Relaxed crystal structures

CoMn3N4 (Pm-3m), relaxed in r2SCAN:
{"group": "Pm-3m", "cell": {"a": 4.126}, "sites": [["Co", "1a", 0, 0, 0], ["Mn", "3c", 0, 0.5, 0.5], ["N", "1b", 0.5, 0.5, 0.5], ["N", "3d", 0.5, 0, 0]]}

Mn2FeN3 (I4/mmm), relaxed in r2SCAN:
{"group": "I4/mmm", "cell": {"a": 2.995, "c": 12.261}, "sites": [["Fe", "2a", 0, 0, 0], ["Mn", "4e", 0, 0, 0.3344], ["N", "2b", 0, 0, 0.5], ["N", "4e", 0, 0, 0.1679]]}

NiMn3N4 (Pm-3m), relaxed in r2SCAN:
{"group": "Pm-3m", "cell": {"a": 4.151}, "sites": [["Ni", "1a", 0, 0, 0], ["Mn", "3c", 0, 0.5, 0.5], ["N", "1b", 0.5, 0.5, 0.5], ["N", "3d", 0.5, 0, 0]]}

CoMn4N5 (I4/m), relaxed in r2SCAN:
{"group": "I4/m", "cell": {"a": 6.59, "c": 4.086}, "sites": [["Co", "2a", 0, 0, 0], ["Mn", "8h", 0.2008, 0.3952, 0], ["N", "2b", 0, 0, 0.5], ["N", "8h", 0.3042, 0.1053, 0]]}

CoMn2N3 (P-3m1), relaxed in r2SCAN:
{"group": "P-3m1", "cell": {"a": 2.923, "c": 7.031}, "sites": [["Co", "1a", 0, 0, 0], ["Mn", "2d", "1/3", "2/3", 0.3243], ["N", "1b", 0, 0, 0.5], ["N", "2d", "1/3", "2/3", 0.8405]]}

CoMn3N4 (C2/m), relaxed in r2SCAN:
{"group": "C2/m", "cell": {"a": 9.656, "b": 2.917, "c": 5.067, "beta": 99.8}, "sites": [["Co", "2a", 0, 0, 0], ["Mn", "2d", 0, 0.5, 0.5], ["Mn", "4i", 0.2532, 0, 0.7561], ["N", "4i", 0.1245, 0, 0.3752], ["N", "4i", 0.3741, 0, 0.123]]}

CoMn3N4 (I4/mmm), relaxed in r2SCAN:
{"group": "I4/mmm", "cell": {"a": 4.123, "c": 8.275}, "sites": [["Co", "2a", 0, 0, 0], ["Mn", "2b", 0, 0, 0.5], ["Mn", "4d", 0, 0.5, 0.25], ["N", "4c", 0, 0.5, 0], ["N", "4e", 0, 0, 0.2527]]}

CoMn3N4 (Cmmm), relaxed in r2SCAN:
{"group": "Cmmm", "cell": {"a": 8.281, "b": 5.816, "c": 2.921}, "sites": [["Co", "2a", 0, 0, 0], ["Mn", "2b", 0.5, 0, 0], ["Mn", "4f", 0.25, 0.25, 0.5], ["N", "4g", 0.2502, 0, 0], ["N", "4j", 0, 0.2487, 0.5]]}

Co2Mn7N9 (C2/m), relaxed in r2SCAN:
{"group": "C2/m", "cell": {"a": 9.675, "b": 2.92, "c": 12.463, "beta": 115.38}, "sites": [["Co", "4i", 0.6662, 0, 0.2214], ["Mn", "2a", 0, 0, 0], ["Mn", "4i", 0.3322, 0, 0.1134], ["Mn", "4i", 0.002, 0, 0.3303], ["Mn", "4i", 0.3316, 0, 0.44], ["N", "2c", 0, 0, 0.5], ["N", "4i", 0.0003, 0, 0.1674], ["N", "4i", 0.334, 0, 0.2764], ["N", "4i", 0.6667, 0, 0.3871], ["N", "4i", 0.666, 0, 0.0557]]}

Co3Mn10N13 (C2/m), relaxed in r2SCAN:
{"group": "C2/m", "cell": {"a": 9.671, "b": 2.919, "c": 16.857, "beta": 105.39}, "sites": [["Co", "2a", 0, 0, 0], ["Co", "4i", 0.2305, 0, 0.3069], ["Mn", "4i", 0.3097, 0, 0.0749], ["Mn", "4i", 0.6156, 0, 0.1536], ["Mn", "4i", 0.9214, 0, 0.2322], ["Mn", "4i", 0.5412, 0, 0.3824], ["Mn", "4i", 0.8455, 0, 0.4585], ["N", "4i", 0.6546, 0, 0.0377], ["N", "4i", 0.9622, 0, 0.1151], ["N", "4i", 0.2687, 0, 0.192], ["N", "4i", 0.5769, 0, 0.2697], ["N", "4i", 0.8858, 0, 0.3452], ["N", "4i", 0.1928, 0, 0.4219], ["N", "2d", 0, 0.5, 0.5]]}

Co3Mn10N13 (R3m), relaxed in r2SCAN:
{"group": "R3m", "cell": {"a": 2.961, "c": 95.357}, "sites": [["Co", "3a", 0, 0, 0.2624], ["Co", "3a", 0, 0, 0.6216], ["Co", "3a", 0, 0, 0.9809], ["Mn", "3a", 0, 0, 0.3437], ["Mn", "3a", 0, 0, 0.0359], ["Mn", "3a", 0, 0, 0.7281], ["Mn", "3a", 0, 0, 0.4201], ["Mn", "3a", 0, 0, 0.1122], ["Mn", "3a", 0, 0, 0.8042], ["Mn", "3a", 0, 0, 0.4962], ["Mn", "3a", 0, 0, 0.1882], ["Mn", "3a", 0, 0, 0.8802], ["Mn", "3a", 0, 0, 0.5724], ["N", "3a", 0, 0, 0.0006], ["N", "3a", 0, 0, 0.6902], ["N", "3a", 0, 0, 0.3822], ["N", "3a", 0, 0, 0.0741], ["N", "3a", 0, 0, 0.7662], ["N", "3a", 0, 0, 0.4582], ["N", "3a", 0, 0, 0.1502], ["N", "3a", 0, 0, 0.8423], ["N", "3a", 0, 0, 0.5342], ["N", "3a", 0, 0, 0.2264], ["N", "3a", 0, 0, 0.9184], ["N", "3a", 0, 0, 0.2816], ["N", "3a", 0, 0, 0.641]]}

Co3Mn10N13 (C2/m), relaxed in r2SCAN:
{"group": "C2/m", "cell": {"a": 9.259, "b": 4.144, "c": 12.003, "beta": 94.89}, "sites": [["Co", "2a", 0, 0, 0], ["Co", "4i", 0.2302, 0, 0.307], ["Mn", "4i", 0.3103, 0, 0.076], ["Mn", "4i", 0.6153, 0, 0.1533], ["Mn", "4i", 0.9207, 0, 0.2316], ["Mn", "4i", 0.5429, 0, 0.383], ["Mn", "4i", 0.8455, 0, 0.4606], ["N", "2b", 0, 0.5, 0], ["N", "4i", 0.8049, 0, 0.0779], ["N", "4i", 0.1157, 0, 0.1529], ["N", "4i", 0.4258, 0, 0.2296], ["N", "4i", 0.7309, 0, 0.3074], ["N", "4i", 0.0362, 0, 0.385], ["N", "4i", 0.344, 0, 0.4611]]}
